Relaxed structures: Sb4Te3

In Sb4Te3, one Sb atom in 16 (6-fold site) was replaced by Na, Ru or Ta. All runs used one cell of 28 atoms, in which the atoms and the lattice relaxed.

Na substituting for Sb (6-fold site) in Sb4Te3 (R-3m), 1 in 16, relaxed in r2SCAN:
{"group": "R3m", "cell": {"a": 8.622, "c": 42.328}, "sites": [["Na", "3a", 0, 0, 0.2897], ["Sb", "3a", 0, 0, 0.1479], ["Sb", "3a", 0, 0, 0.7124], ["Sb", "3a", 0, 0, 0.853], ["Sb", "9b", 0.0006, 0.5003, 0.8509], ["Sb", "9b", 0.1674, 0.3347, 0.0465], ["Sb", "9b", 0.1681, 0.3362, 0.4825], ["Sb", "9b", 0.1706, 0.3413, 0.6176], ["Te", "3a", 0, 0, 0.4206], ["Te", "3a", 0, 0, 0.5787], ["Te", "3a", 0, 0, 0.9995], ["Te", "9b", 0.0032, 0.5016, 0.5798], ["Te", "9b", 0.1672, 0.3344, 0.7539], ["Te", "9b", 0.1676, 0.3353, 0.3349]]}

Na substituting for Sb (6-fold site) in Sb4Te3 (R-3m), 1 in 16, relaxed in PBEsol:
{"group": "R3m", "cell": {"a": 8.546, "c": 40.658}, "sites": [["Na", "3a", 0, 0, 0.2884], ["Sb", "3a", 0, 0, 0.1471], ["Sb", "3a", 0, 0, 0.7136], ["Sb", "3a", 0, 0, 0.8541], ["Sb", "9b", 0.0005, 0.5003, 0.852], ["Sb", "9b", 0.1673, 0.3345, 0.0478], ["Sb", "9b", 0.1682, 0.3364, 0.4814], ["Sb", "9b", 0.1695, 0.3389, 0.6169], ["Te", "3a", 0, 0, 0.424], ["Te", "3a", 0, 0, 0.5759], ["Te", "3a", 0, 0, 0.9998], ["Te", "9b", 0.0007, 0.5004, 0.5766], ["Te", "9b", 0.167, 0.3339, 0.7568], ["Te", "9b", 0.1682, 0.3364, 0.3342]]}

Na substituting for Sb (6-fold site) in Sb4Te3 (R-3m), 1 in 16, relaxed in HSE06:
{"group": "R3m", "cell": {"a": 8.561, "c": 42.075}, "sites": [["Na", "3a", 0, 0, 0.2895], ["Sb", "3a", 0, 0, 0.1485], ["Sb", "3a", 0, 0, 0.7128], ["Sb", "3a", 0, 0, 0.853], ["Sb", "9b", 0.1667, 0.3334, 0.1846], ["Sb", "9b", 0.1678, 0.3356, 0.0463], ["Sb", "9b", 0.168, 0.336, 0.4824], ["Sb", "9b", 0.1707, 0.3415, 0.6175], ["Te", "3a", 0, 0, 0.4206], ["Te", "3a", 0, 0, 0.5786], ["Te", "3a", 0, 0, 0.9995], ["Te", "9b", 0.0042, 0.5021, 0.5792], ["Te", "9b", 0.1674, 0.3348, 0.7541], ["Te", "9b", 0.1678, 0.3355, 0.3351]]}

Ru substituting for Sb (6-fold site) in Sb4Te3 (R-3m), 1 in 16, relaxed in r2SCAN:
{"group": "R3m", "cell": {"a": 8.564, "c": 42.74}, "sites": [["Ru", "3a", 0, 0, 0.71], ["Sb", "3a", 0, 0, 0.1467], ["Sb", "3a", 0, 0, 0.2831], ["Sb", "3a", 0, 0, 0.8498], ["Sb", "9b", 0.0014, 0.5007, 0.8495], ["Sb", "9b", 0.0019, 0.5009, 0.7142], ["Sb", "9b", 0.0076, 0.5038, 0.2908], ["Sb", "9b", 0.1674, 0.3347, 0.4805], ["Te", "3a", 0, 0, 0.0009], ["Te", "3a", 0, 0, 0.4199], ["Te", "3a", 0, 0, 0.5822], ["Te", "9b", 0.036, 0.518, 0.4138], ["Te", "9b", 0.1678, 0.3357, 0.9152], ["Te", "9b", 0.1849, 0.3698, 0.3385]]}

Ru substituting for Sb (6-fold site) in Sb4Te3 (R-3m), 1 in 16, relaxed in PBEsol:
{"group": "R3m", "cell": {"a": 8.517, "c": 40.071}, "sites": [["Ru", "3a", 0, 0, 0.7121], ["Sb", "3a", 0, 0, 0.1444], ["Sb", "3a", 0, 0, 0.2846], ["Sb", "3a", 0, 0, 0.8524], ["Sb", "9b", 0.0018, 0.5009, 0.7157], ["Sb", "9b", 0.004, 0.502, 0.8509], ["Sb", "9b", 0.0066, 0.5033, 0.2879], ["Sb", "9b", 0.168, 0.3361, 0.4796], ["Te", "3a", 0, 0, 0.0003], ["Te", "3a", 0, 0, 0.4241], ["Te", "3a", 0, 0, 0.5763], ["Te", "9b", 0.0396, 0.5198, 0.4177], ["Te", "9b", 0.1685, 0.3371, 0.9111], ["Te", "9b", 0.1846, 0.3691, 0.339]]}

Ru substituting for Sb (6-fold site) in Sb4Te3 (R-3m), 1 in 16, relaxed in HSE06:
{"group": "R3m", "cell": {"a": 8.505, "c": 42.106}, "sites": [["Ru", "3a", 0, 0, 0.7101], ["Sb", "3a", 0, 0, 0.1466], ["Sb", "3a", 0, 0, 0.2828], ["Sb", "3a", 0, 0, 0.8503], ["Sb", "9b", 0.002, 0.501, 0.8501], ["Sb", "9b", 0.0027, 0.5014, 0.7145], ["Sb", "9b", 0.0086, 0.5043, 0.2903], ["Sb", "9b", 0.1672, 0.3344, 0.4806], ["Te", "3a", 0, 0, 0.0008], ["Te", "3a", 0, 0, 0.4207], ["Te", "3a", 0, 0, 0.5811], ["Te", "9b", 0.0347, 0.5173, 0.4146], ["Te", "9b", 0.1677, 0.3353, 0.9142], ["Te", "9b", 0.1849, 0.3699, 0.3382]]}

Ta substituting for Sb (6-fold site) in Sb4Te3 (R-3m), 1 in 16, spin-polarized, relaxed in r2SCAN (doubtful):
{"group": "R3m", "cell": {"a": 8.603, "c": 43.338}, "sites": [["Sb", "3a", 0, 0, 0.1494], ["Sb", "3a", 0, 0, 0.283], ["Sb", "3a", 0, 0, 0.8505], ["Sb", "9b", 0.0007, 0.5004, 0.1491], ["Sb", "9b", 0.0039, 0.5019, 0.2897], ["Sb", "9b", 0.1667, 0.3334, 0.0467], ["Sb", "9b", 0.1668, 0.3336, 0.1846], ["Ta", "3a", 0, 0, 0.7093], ["Te", "3a", 0, 0, 0.0003], ["Te", "3a", 0, 0, 0.4186], ["Te", "3a", 0, 0, 0.5827], ["Te", "9b", 0.0004, 0.5002, 0.5821], ["Te", "9b", 0.0264, 0.5132, 0.4137], ["Te", "9b", 0.1777, 0.3554, 0.3362]]}

Ta substituting for Sb (6-fold site) in Sb4Te3 (R-3m), 1 in 16, spin-polarized, relaxed in PBEsol:
{"group": "R3m", "cell": {"a": 8.597, "c": 40.161}, "sites": [["Sb", "3a", 0, 0, 0.1479], ["Sb", "3a", 0, 0, 0.2823], ["Sb", "3a", 0, 0, 0.8519], ["Sb", "9b", 0, 0.5, 0.7154], ["Sb", "9b", 0.002, 0.501, 0.2871], ["Sb", "9b", 0.1667, 0.3335, 0.1858], ["Sb", "9b", 0.1669, 0.3339, 0.4807], ["Ta", "3a", 0, 0, 0.711], ["Te", "3a", 0, 0, 0.0005], ["Te", "3a", 0, 0, 0.4233], ["Te", "3a", 0, 0, 0.5778], ["Te", "9b", 0.0313, 0.5156, 0.4185], ["Te", "9b", 0.1667, 0.3334, 0.9106], ["Te", "9b", 0.1779, 0.3558, 0.3371]]}

Ta substituting for Sb (6-fold site) in Sb4Te3 (R-3m), 1 in 16, spin-polarized, relaxed in HSE06:
{"group": "R3m", "cell": {"a": 8.568, "c": 42.505}, "sites": [["Sb", "3a", 0, 0, 0.1497], ["Sb", "3a", 0, 0, 0.282], ["Sb", "3a", 0, 0, 0.8509], ["Sb", "9b", 0.0006, 0.5003, 0.1489], ["Sb", "9b", 0.0009, 0.5004, 0.7137], ["Sb", "9b", 0.0037, 0.5019, 0.2893], ["Sb", "9b", 0.1671, 0.3343, 0.1852], ["Ta", "3a", 0, 0, 0.7093], ["Te", "3a", 0, 0, 0.0004], ["Te", "3a", 0, 0, 0.4192], ["Te", "3a", 0, 0, 0.5822], ["Te", "9b", 0.0008, 0.5004, 0.5809], ["Te", "9b", 0.0256, 0.5128, 0.4146], ["Te", "9b", 0.1778, 0.3556, 0.3362]]}

Ta substituting for Sb (6-fold site) in Sb4Te3 (R-3m), 1 in 16, spin-polarized, relaxed in HISS:
{"group": "R3m", "cell": {"a": 8.515, "c": 43.144}, "sites": [["Sb", "3a", 0, 0, 0.1494], ["Sb", "3a", 0, 0, 0.2818], ["Sb", "3a", 0, 0, 0.8505], ["Sb", "9b", 0.0001, 0.5, 0.1491], ["Sb", "9b", 0.0022, 0.5011, 0.7136], ["Sb", "9b", 0.0052, 0.5026, 0.29], ["Sb", "9b", 0.1668, 0.3336, 0.1843], ["Ta", "3a", 0, 0, 0.7091], ["Te", "3a", 0, 0, 0.0006], ["Te", "3a", 0, 0, 0.4184], ["Te", "3a", 0, 0, 0.5835], ["Te", "9b", 0.0001, 0.5001, 0.582], ["Te", "9b", 0.0217, 0.5109, 0.4139], ["Te", "9b", 0.1781, 0.3562, 0.336]]}
